Relaxed structures from a DFT study of these cases:
- the reaction Hf* + F* + H(Me2amd)(g) → Hf(Me2amd)* + HF(g) (Me2amd = N,N'-dimethylacetamidinate) at a top Hf atom (originally bonded to 5 F and 1 O) on amorphous HfO2 with 6.7 F per nm²
- the reaction Hf* + 4 F* + H(Me2amd)(g) → Hf vacancy + HfF3(Me2amd)(g) + HF(g) (Me2amd = N,N'-dimethylacetamidinate) at a top Hf atom (originally bonded to 5 F and 1 O) on amorphous HfO2 with 6.7 F per nm²
- a top Hf atom (originally bonded to 5 F and 1 O) carrying 1 Me2amd (the surface has 1 F fewer; Me2amd = N,N'-dimethylacetamidinate) on amorphous HfO2 with 6.7 F per nm²
- the reaction Hf* + 4 F* → Hf vacancy + HfF4(g) at a top Hf atom (originally bonded to 5 F and 1 O) on amorphous HfO2 with 6.7 F per nm²
- the reaction Hf(Me2amd)* + 3 F* → Hf vacancy + HfF3(Me2amd)(g) (Me2amd = N,N'-dimethylacetamidinate) at a top Hf atom (originally bonded to 5 F and 1 O) on amorphous HfO2 with 6.7 F per nm²

They can include metastable forms and reference structures, such as a clean host or a free molecule. Learned potentials proposed many of the starting structures, and made any amorphous part.

A slab (C4F7H15Hf28N2O55), relaxed in r2SCAN+rVV10 with the first 49 atoms held:
111
Lattice="11.0452 0 0 -0.3012 10.8186 0 0 0 32.5" pbc="T T F"
H 3.936 6.808 6
O 4.147 7.473 6.655
H 0.503 1.544 7.021
H 2.618 3.776 7.005
O 1.034 0.885 7.479
O 1.971 3.436 7.627
H 6.892 8.544 7.691
O 1.544 9.102 7.869
O 9.528 8.735 8.066
Hf 3.057 7.979 8.209
H 4.377 10.627 8.22
O 2.018 6.307 8.3
O 4.565 9.685 8.312
O 6.901 8.257 8.61
Hf -0.088 9.996 8.559
O 10.165 4.413 8.75
Hf 2.333 1.742 8.914
O 4.261 1.958 8.916
Hf 1.026 4.792 8.981
H 6.879 6.044 8.958
O 9.872 0.572 9.287
O 6.962 5.309 9.578
O 7.571 2.533 9.751
Hf 8.725 8.243 9.782
O 1.72 0.124 9.932
Hf 5.617 9.168 10.042
O 1.548 3.061 10.13
Hf 8.717 4.309 10.109
O 3.958 7.954 10.117
Hf 5.618 2.347 10.356
O 9.403 6.454 10.389
O 10.53 9.066 10.431
O 5.564 0.263 10.567
Hf 8.797 1.012 10.78
O 7.66 9.826 10.836
O 0.983 5.385 10.872
O 5.046 4.194 10.951
O 6.887 7.56 10.973
O 9.74 2.813 11.216
Hf 6.206 5.764 11.69
O 1.466 8.172 11.661
Hf 0.733 10.249 11.7
Hf -0.152 6.857 11.828
Hf 0.517 3.438 11.92
O 7.726 4.499 11.956
O 4.279 2.079 12.061
O 6.846 1.814 12.203
Hf 3.387 7.977 12.179
O 5.192 9.052 12.168
O 9.946 0.187 12.268
O 0.977 1.498 12.355
O 4.177 6.143 12.358
Hf 5.151 0.317 12.649
O 10.301 5.041 12.606
O 2.769 10.194 12.583
Hf 7.387 8.706 12.747
Hf 4.04 3.965 12.809
O 9.401 8.118 12.822
O 2.054 4.111 13.198
O 6.849 6.839 13.384
O 6.695 10.462 13.517
Hf 7.39 3.176 13.608
O 5.78 4.393 13.641
O 0.409 9.897 13.729
O 0.392 6.857 13.939
Hf 10.734 1.059 14
O -0.043 3.143 14.246
O 2.983 8.096 14.235
O 8.798 1.769 14.341
O 4.438 0.129 14.556
O 3.803 2.76 14.562
Hf 10.299 5.137 14.592
O 8.321 4.73 14.721
Hf 10.127 8.6 14.778
Hf 2.217 10.101 14.76
O 7.846 8.666 14.924
O 1.536 1.178 15.032
O 6.41 1.918 15.013
Hf 1.911 3.308 15.13
Hf 7.792 0.216 15.187
Hf 7.46 6.575 15.236
Hf 1.938 6.833 15.402
O 9.515 10.508 15.363
O 3.347 5.219 15.454
O 9.462 6.813 15.627
O 0.849 5.013 15.843
F 5.49 7.099 15.808
Hf 4.632 1.621 15.914
O 0.957 8.619 15.854
F 3.374 0.023 16.665
F 6.479 0.144 16.753
F 6.775 5.379 16.8
F 2.813 2.628 16.878
F 5.157 3.459 16.942
Hf 4.648 5.494 16.939
F 3.002 7.048 17.13
H 6.277 8.539 18.044
H 4.613 8.921 18.451
N 5.158 6.888 18.613
C 5.467 8.292 18.73
N 3.949 5.074 18.929
H 2.883 3.304 19.048
C 4.366 6.243 19.443
C 3.122 4.157 19.678
H 5.793 8.568 19.737
H 2.178 4.615 19.995
H 3.635 3.785 20.573
H 2.884 7.14 20.658
C 3.901 6.752 20.767
H 4.534 7.555 21.134
H 3.866 5.949 21.503

A slab (C4F7H15Hf28N2O55), relaxed in r2SCAN+rVV10 with the first 49 atoms held:
111
Lattice="11.0452 0 0 -0.3012 10.8186 0 0 0 32.5" pbc="T T F"
H 3.936 6.808 6
O 4.147 7.473 6.655
H 0.503 1.544 7.021
H 2.618 3.776 7.005
O 1.034 0.885 7.479
O 1.971 3.436 7.627
H 6.892 8.544 7.691
O 1.544 9.102 7.869
O 9.528 8.735 8.066
Hf 3.057 7.979 8.209
H 4.377 10.627 8.22
O 2.018 6.307 8.3
O 4.565 9.685 8.312
O 6.901 8.257 8.61
Hf -0.088 9.996 8.559
O 10.165 4.413 8.75
Hf 2.333 1.742 8.914
O 4.261 1.958 8.916
Hf 1.026 4.792 8.981
H 6.879 6.044 8.958
O 9.872 0.572 9.287
O 6.962 5.309 9.578
O 7.571 2.533 9.751
Hf 8.725 8.243 9.782
O 1.72 0.124 9.932
Hf 5.617 9.168 10.042
O 1.548 3.061 10.13
Hf 8.717 4.309 10.109
O 3.958 7.954 10.117
Hf 5.618 2.347 10.356
O 9.403 6.454 10.389
O 10.53 9.066 10.431
O 5.564 0.263 10.567
Hf 8.797 1.012 10.78
O 7.66 9.826 10.836
O 0.983 5.385 10.872
O 5.046 4.194 10.951
O 6.887 7.56 10.973
O 9.74 2.813 11.216
Hf 6.206 5.764 11.69
O 1.466 8.172 11.661
Hf 0.733 10.249 11.7
Hf -0.152 6.857 11.828
Hf 0.517 3.438 11.92
O 7.726 4.499 11.956
O 4.279 2.079 12.061
O 6.846 1.814 12.203
Hf 3.387 7.977 12.179
O 5.192 9.052 12.168
O 9.946 0.187 12.268
O 0.978 1.498 12.355
O 4.177 6.143 12.359
Hf 5.151 0.317 12.649
O 10.3 5.042 12.606
O 2.769 10.194 12.583
Hf 7.387 8.706 12.748
Hf 4.039 3.965 12.809
O 9.401 8.118 12.822
O 2.054 4.112 13.198
O 6.848 6.839 13.385
O 6.695 10.462 13.516
Hf 7.39 3.175 13.608
O 5.78 4.392 13.64
O 0.41 9.897 13.729
O 0.392 6.857 13.939
Hf 10.734 1.059 13.999
O -0.044 3.143 14.246
O 2.983 8.096 14.236
O 8.798 1.77 14.342
O 4.438 0.128 14.556
O 3.802 2.76 14.561
Hf 10.299 5.137 14.591
O 8.321 4.73 14.721
Hf 10.127 8.6 14.778
Hf 2.218 10.101 14.76
O 7.846 8.666 14.924
O 1.536 1.179 15.031
O 6.41 1.917 15.014
Hf 1.91 3.308 15.129
Hf 7.793 0.215 15.187
Hf 7.459 6.575 15.237
Hf 1.938 6.833 15.403
O 9.516 10.507 15.363
O 3.349 5.22 15.454
O 9.462 6.813 15.627
O 0.849 5.013 15.842
F 5.491 7.101 15.812
Hf 4.631 1.623 15.913
O 0.957 8.619 15.855
F 3.371 0.027 16.665
F 6.486 0.14 16.755
F 6.772 5.376 16.798
F 2.811 2.63 16.878
F 5.156 3.459 16.94
Hf 4.645 5.495 16.942
F 2.996 7.04 17.136
H 6.045 8.619 17.928
N 5.155 6.88 18.622
C 5.468 8.279 18.787
H 4.568 8.903 18.828
N 3.956 5.056 18.933
H 2.895 3.283 19.051
C 4.385 6.215 19.458
C 3.157 4.122 19.69
H 6.065 8.466 19.686
H 2.225 4.573 20.051
H 3.702 3.731 20.558
H 2.935 7.074 20.741
C 3.961 6.702 20.804
H 4.598 7.512 21.151
H 3.971 5.892 21.532

A slab (C4F7H15Hf28N2O55), relaxed in r2SCAN+rVV10 with the first 49 atoms held:
111
Lattice="11.0452 0 0 -0.3012 10.8186 0 0 0 32.5" pbc="T T F"
H 3.936 6.808 6
O 4.147 7.473 6.655
H 0.503 1.544 7.021
H 2.618 3.776 7.005
O 1.034 0.885 7.479
O 1.971 3.436 7.627
H 6.892 8.544 7.691
O 1.544 9.102 7.869
O 9.528 8.735 8.066
Hf 3.057 7.979 8.209
H 4.377 10.627 8.22
O 2.018 6.307 8.3
O 4.565 9.685 8.312
O 6.901 8.257 8.61
Hf -0.088 9.996 8.559
O 10.165 4.413 8.75
Hf 2.333 1.742 8.914
O 4.261 1.958 8.916
Hf 1.026 4.792 8.981
H 6.879 6.044 8.958
O 9.872 0.572 9.287
O 6.962 5.309 9.578
O 7.571 2.533 9.751
Hf 8.725 8.243 9.782
O 1.72 0.124 9.932
Hf 5.617 9.168 10.042
O 1.548 3.061 10.13
Hf 8.717 4.309 10.109
O 3.958 7.954 10.117
Hf 5.618 2.347 10.356
O 9.403 6.454 10.389
O 10.53 9.066 10.431
O 5.564 0.263 10.567
Hf 8.797 1.012 10.78
O 7.66 9.826 10.836
O 0.983 5.385 10.872
O 5.046 4.194 10.951
O 6.887 7.56 10.973
O 9.74 2.813 11.216
Hf 6.206 5.764 11.69
O 1.466 8.172 11.661
Hf 0.733 10.249 11.7
Hf -0.152 6.857 11.828
Hf 0.517 3.438 11.92
O 7.726 4.499 11.956
O 4.279 2.079 12.061
O 6.846 1.814 12.203
Hf 3.387 7.977 12.179
O 5.192 9.052 12.168
O 9.952 0.192 12.268
O 0.98 1.503 12.359
O 4.175 6.145 12.356
Hf 5.151 0.315 12.648
O 10.293 5.042 12.612
O 2.773 10.198 12.585
Hf 7.389 8.7 12.743
Hf 4.032 3.967 12.8
O 9.408 8.125 12.824
O 2.045 4.116 13.2
O 6.876 6.831 13.362
O 6.696 10.457 13.516
Hf 7.386 3.176 13.601
O 5.775 4.381 13.626
O 0.417 9.902 13.733
O 0.395 6.856 13.939
Hf 10.744 1.067 14.005
O 2.973 8.097 14.237
O 8.804 1.78 14.341
O -0.043 3.151 14.263
O 3.796 2.764 14.543
O 4.443 0.143 14.559
Hf 10.285 5.14 14.599
O 8.288 4.738 14.773
Hf 10.133 8.604 14.778
Hf 2.222 10.114 14.764
O 7.841 8.659 14.932
O 1.543 1.185 15.041
O 6.422 1.915 15.025
Hf 1.917 3.34 15.145
Hf 7.797 0.218 15.182
Hf 7.462 6.595 15.246
Hf 1.924 6.84 15.406
O 9.517 10.508 15.359
O 3.285 5.193 15.462
O 9.478 6.822 15.64
F 5.437 6.9 15.59
Hf 4.62 1.65 15.905
O 0.813 5.029 15.859
O 0.952 8.623 15.864
F 3.388 0.026 16.666
F 6.542 0.112 16.775
F 5.248 3.531 16.829
F 2.876 2.639 16.871
H 7.766 3.768 17.03
Hf 4.57 5.507 16.977
F 3.052 7.079 17.124
N 6.939 5.667 17.293
C 7.837 4.587 17.74
H 8.882 4.912 17.79
C 6.754 6.697 18.223
N 5.548 7.147 18.218
H 4.761 9.067 18.213
H 8.809 7.197 18.485
F 3.806 4.949 18.637
H 7.538 4.216 18.724
C 5.046 8.294 18.932
C 7.893 7.155 19.077
H 4.143 7.999 19.466
H 7.705 8.13 19.518
H 5.764 8.71 19.639
H 8.064 6.44 19.885

A slab (C4F7H15Hf28N2O55), relaxed in r2SCAN+rVV10 with the first 49 atoms held:
111
Lattice="11.0452 0 0 -0.3012 10.8186 0 0 0 32.5" pbc="T T F"
H 3.936 6.808 6
O 4.147 7.473 6.655
H 0.503 1.544 7.021
H 2.618 3.776 7.005
O 1.034 0.885 7.479
O 1.971 3.436 7.627
H 6.892 8.544 7.691
O 1.544 9.102 7.869
O 9.528 8.735 8.066
Hf 3.057 7.979 8.209
H 4.377 10.627 8.22
O 2.018 6.307 8.3
O 4.565 9.685 8.312
O 6.901 8.257 8.61
Hf -0.088 9.996 8.559
O 10.165 4.413 8.75
Hf 2.333 1.742 8.914
O 4.261 1.958 8.916
Hf 1.026 4.792 8.981
H 6.879 6.044 8.958
O 9.872 0.572 9.287
O 6.962 5.309 9.578
O 7.571 2.533 9.751
Hf 8.725 8.243 9.782
O 1.72 0.124 9.932
Hf 5.617 9.168 10.042
O 1.548 3.061 10.13
Hf 8.717 4.309 10.109
O 3.958 7.954 10.117
Hf 5.618 2.347 10.356
O 9.403 6.454 10.389
O 10.53 9.066 10.431
O 5.564 0.263 10.567
Hf 8.797 1.012 10.78
O 7.66 9.826 10.836
O 0.983 5.385 10.872
O 5.046 4.194 10.951
O 6.887 7.56 10.973
O 9.74 2.813 11.216
Hf 6.206 5.764 11.69
O 1.466 8.172 11.661
Hf 0.733 10.249 11.7
Hf -0.152 6.857 11.828
Hf 0.517 3.438 11.92
O 7.726 4.499 11.956
O 4.279 2.079 12.061
O 6.846 1.814 12.203
Hf 3.387 7.977 12.179
O 5.192 9.052 12.168
O 9.982 0.201 12.25
O 1.019 1.509 12.372
O 4.182 6.153 12.353
O 10.29 5.042 12.617
O 2.796 10.209 12.599
Hf 5.135 0.316 12.7
Hf 7.374 8.71 12.743
Hf 4.017 3.978 12.788
O 9.41 8.126 12.801
O 2.029 4.174 13.186
O 6.879 6.838 13.361
Hf 7.405 3.176 13.598
O 5.78 4.356 13.614
O 6.633 10.433 13.571
O 0.418 9.891 13.685
O 0.391 6.872 13.936
Hf 10.781 1.081 14.003
O 2.979 8.098 14.216
O 8.853 1.788 14.291
O -0.015 3.154 14.271
O 3.758 2.834 14.511
Hf 10.286 5.142 14.602
O 4.349 0.205 14.723
Hf 2.197 10.096 14.664
O 8.287 4.744 14.792
Hf 10.14 8.592 14.75
O 7.903 8.671 14.9
O 1.576 1.146 15.095
O 6.518 1.882 15.129
Hf 1.926 3.375 15.146
Hf 7.907 0.197 15.196
Hf 7.483 6.617 15.249
O 9.603 10.51 15.323
Hf 1.921 6.852 15.406
O 3.296 5.288 15.483
O 9.499 6.827 15.639
F 5.457 6.992 15.55
O 0.986 8.68 15.831
O 0.816 5.058 15.856
Hf 4.711 1.851 15.958
F 5.313 3.749 16.732
F 2.868 2.777 16.868
Hf 4.575 5.681 17.004
F 6.998 10.75 17.015
F 3.014 7.178 17.134
H 7.761 3.963 17.232
N 6.936 5.882 17.329
F 4.46 0.677 17.476
C 7.832 4.841 17.871
H 8.878 5.165 17.897
C 6.735 6.985 18.174
N 5.51 7.377 18.184
H 5.016 9.412 18.166
H 8.825 7.254 18.577
F 3.883 5.05 18.662
H 7.829 8.715 18.739
H 7.528 4.555 18.881
C 7.863 7.637 18.91
C 5.043 8.568 18.859
H 4.028 8.389 19.209
H 5.674 8.836 19.708
H 7.775 7.471 19.986
